Relaxed structures from a DFT study of RhP3 (Im-3)

They can include metastable forms and reference structures, such as a clean host or a free molecule. Learned potentials proposed many of the starting structures, and made any amorphous part.

A crystal (RhP3), relaxed in rev-vdW-DF2:
{"group": "Im-3", "cell": {"a": 8.05}, "sites": [["P", "24g", 0, 0.3547, 0.1401], ["Rh", "8c", 0.25, 0.25, 0.25]]}
